Relaxed crystal structures

HoAgTe2 (P-421m), relaxed in r2SCAN+rVV10:
{"group": "P-42_1m", "cell": {"a": 7.072, "c": 4.604}, "sites": [["Ag", "2a", 0, 0, 0], ["Ho", "2c", 0, 0.5, 0.1961], ["Te", "4e", 0.2028, 0.7028, 0.7096]]}
